Relaxed crystal structures

S8O (Pca21), relaxed in r2SCAN+D4:
{"group": "Pca2_1", "cell": {"a": 13.262, "b": 8.047, "c": 7.984}, "sites": [["S", "4a", 0.0227, 0.0256, 0], ["S", "4a", 0.0303, 0.5322, 0.4917], ["S", "4a", 0.0907, 0.1401, 0.5669], ["S", "4a", 0.092, 0.3232, 0.3887], ["S", "4a", 0.1207, 0.454, 0.9211], ["S", "4a", 0.1449, 0.9827, 0.1392], ["S", "4a", 0.204, 0.5657, 0.0966], ["S", "4a", 0.2353, 0.8122, 0.9793], ["O", "4a", 0.1831, 0.8089, 0.8155]]}
